Relaxed surfaces of PaO6H7 (C2)

Miller indices refer to the conventional cell with roughly a = 10.0 Å, b = 5.7 Å, c = 9.6 Å, beta = 97.5°. A slab's termination, or an adsorbate's site, needn't be the most stable one. Unless it was free, the lattice is the bulk crystal's, which may come from another functional.

A (001) slab (28 H, 24 O and 4 Pa atoms), relaxed in r2SCAN+rVV10 with the first 29 atoms held:
56
Lattice="5.7667 0 0 -2.8244 5.0276 0 0 0 34.2316" pbc="T T F"
Pa 2.93 1.67 12.203
O -0.18 4.678 12.801
O 1.247 2.13 13.349
O 4.167 2.134 13.897
Pa 0.02 3.373 14.495
H 4.459 0.526 14.82
O 1.675 4.63 15.144
H 3.203 4.511 15.528
O -1.586 4.695 15.737
H 1.198 0.646 15.925
O 0.404 2.135 16.26
H -0.369 1.825 16.813
H 1.364 3.136 17.419
O 3.97 1.307 17.575
H 4.092 0.355 17.794
H -1.177 4.647 17.935
O 1.618 3.696 18.183
H 3.816 1.725 18.432
H 3.261 4.216 18.573
O -1.617 4.576 18.792
H 1.255 3.2 18.948
H 0.961 1.047 19.554
O 0.852 1.872 20.107
H -0.834 1.836 20.442
O 4.058 1.392 20.63
H 4.378 0.449 20.839
O 2.405 4.202 21.223
H -2.536 4.62 21.547
Pa 2.119 2.144 21.871
H 3.411 1.793 7.847
H 2.139 4.224 7.973
O 1.567 4.982 8.184
O 3.029 2.556 8.305
H 0.074 4.129 8.823
H 2.491 2.163 9.03
H -1.344 3.445 9.022
H 4.684 0.255 9.06
O -0.627 3.933 9.475
H 1.803 0.4 10.028
O 1.738 1.325 10.415
H -0.063 1.388 10.726
O 4.876 0.887 10.926
H 2.423 5.005 11.23
O 3.186 3.757 11.624
H -1.723 4.136 11.909
O 1.809 0.15 22.504
O 0.427 2.674 22.973
O 3.361 2.598 23.574
Pa -0.8 3.847 24.185
H 3.531 1.085 24.53
O 3.532 0.177 24.903
H 2.307 4.958 25.178
O 0.34 0.076 25.358
H 0.331 1.045 25.616
O -0.18 2.577 25.886
H 0.133 2.923 26.727

A (001) slab (28 H, 24 O and 4 Pa atoms), relaxed in r2SCAN+rVV10 with the first 32 atoms held:
56
Lattice="5.7667 0 0 -2.8244 5.0276 0 0 0 35.8503" pbc="T T F"
O -0.18 4.678 12.285
O 1.247 2.13 12.833
O 4.167 2.134 13.38
Pa 0.02 3.373 13.979
H 4.459 0.526 14.304
O 1.675 4.63 14.627
H 3.203 4.511 15.012
O -1.586 4.695 15.221
H 1.198 0.646 15.408
O 0.404 2.135 15.744
H -0.369 1.825 16.297
H 1.364 3.136 16.902
O 3.97 1.307 17.059
H 4.092 0.355 17.277
H -1.177 4.647 17.419
O 1.618 3.696 17.667
H 3.816 1.725 17.916
H 3.261 4.216 18.057
O -1.617 4.576 18.276
H 1.255 3.2 18.432
H 0.961 1.047 19.037
O 0.852 1.872 19.59
H -0.834 1.836 19.926
O 4.058 1.392 20.113
H 4.378 0.449 20.322
O 2.405 4.202 20.707
H -2.536 4.62 21.03
Pa 2.119 2.144 21.355
O 1.833 0.125 21.954
O 0.435 2.605 22.501
O 3.355 2.609 23.049
Pa -0.791 3.847 23.648
H -2.312 4.366 7.768
O -1.571 4.324 8.379
H 1.621 0.79 9.236
H -1.937 3.918 9.191
O 1.677 1.46 9.958
H -0.037 1.367 10.315
O 4.894 0.883 10.541
H 2.425 4.988 10.727
O 3.378 3.707 10.954
H -1.618 4.128 11.398
Pa 2.928 1.67 11.675
H 3.611 1.043 23.944
O 3.62 0.139 24.324
H 2.344 4.991 24.635
O 0.386 0.116 24.811
H 0.383 1.081 25.042
O -0.325 2.625 25.403
H -0.967 2.275 26.083
H 0.694 3.468 26.577
H 3.799 0.713 27.257
O 3.865 1.689 27.314
H 2.97 2.05 27.279
O 1.198 3.865 27.323
H 0.726 3.554 28.103

A (001) slab (42 H, 36 O and 6 Pa atoms), relaxed in r2SCAN+rVV10 with the first 34 atoms held:
84
Lattice="5.7667 0 0 -2.8244 5.0276 0 0 0 43.9001" pbc="T T F"
O 0.404 2.135 16.26
H -0.369 1.825 16.813
H 1.364 3.136 17.419
O 3.97 1.307 17.575
H 4.092 0.355 17.794
H -1.177 4.647 17.935
O 1.618 3.696 18.183
H 3.816 1.725 18.432
H 3.261 4.216 18.573
O -1.617 4.576 18.792
H 1.255 3.2 18.948
H 0.961 1.047 19.554
O 0.852 1.872 20.107
H -0.834 1.836 20.442
O 4.058 1.392 20.63
H 4.378 0.449 20.839
O 2.405 4.202 21.223
H -2.536 4.62 21.547
Pa 2.119 2.144 21.871
O 1.833 0.125 22.47
O 0.435 2.605 23.018
O 3.355 2.609 23.565
Pa -0.791 3.847 24.164
H 3.648 1.001 24.489
O 3.688 0.077 24.812
H 2.391 4.986 25.196
O 0.427 0.142 25.405
H 0.387 1.121 25.593
O -0.408 2.61 25.929
H -1.18 2.3 26.482
H 0.552 3.611 27.087
O 3.159 1.781 27.243
H 3.281 0.83 27.462
H 0.836 0.094 27.603
H 3.411 1.801 7.85
H 2.135 4.228 7.983
O 1.56 4.985 8.194
O 3.028 2.562 8.309
H 0.072 4.129 8.839
H 2.49 2.166 9.033
H -1.347 3.448 9.031
H 4.678 0.261 9.069
O -0.63 3.933 9.489
H 1.802 0.406 10.033
O 1.739 1.333 10.416
H -0.069 1.406 10.726
O 4.871 0.903 10.927
H 2.421 5.024 11.239
O 3.179 3.78 11.647
H -1.73 4.159 11.93
Pa 2.926 1.685 12.207
O -0.171 4.699 12.825
O 1.226 2.123 13.333
O 4.168 2.131 13.895
Pa 0.023 3.371 14.496
H 4.467 0.514 14.818
O 1.679 4.621 15.149
H 3.206 4.506 15.535
O -1.583 4.69 15.741
H 1.202 0.641 15.927
O 0.807 4.169 27.852
H 2.999 2.201 28.098
H 2.454 4.689 28.246
O 0.401 0.019 28.462
H 0.441 3.673 28.616
H 0.15 1.521 29.227
O 0.042 2.345 29.779
H 4.102 2.314 30.126
O 3.237 1.862 30.317
H 3.563 0.924 30.52
O 1.609 4.675 30.897
H 5.25 0.072 31.233
Pa 1.289 2.63 31.551
O 0.975 0.64 32.194
O -0.406 3.172 32.643
O 2.531 3.081 33.258
Pa -1.632 4.33 33.87
H 2.7 1.568 34.211
O 2.701 0.661 34.585
H 4.3 0.413 34.864
O 5.275 0.556 35.046
H -0.497 1.526 35.302
O -0.998 3.061 35.567
H -0.669 3.412 36.4
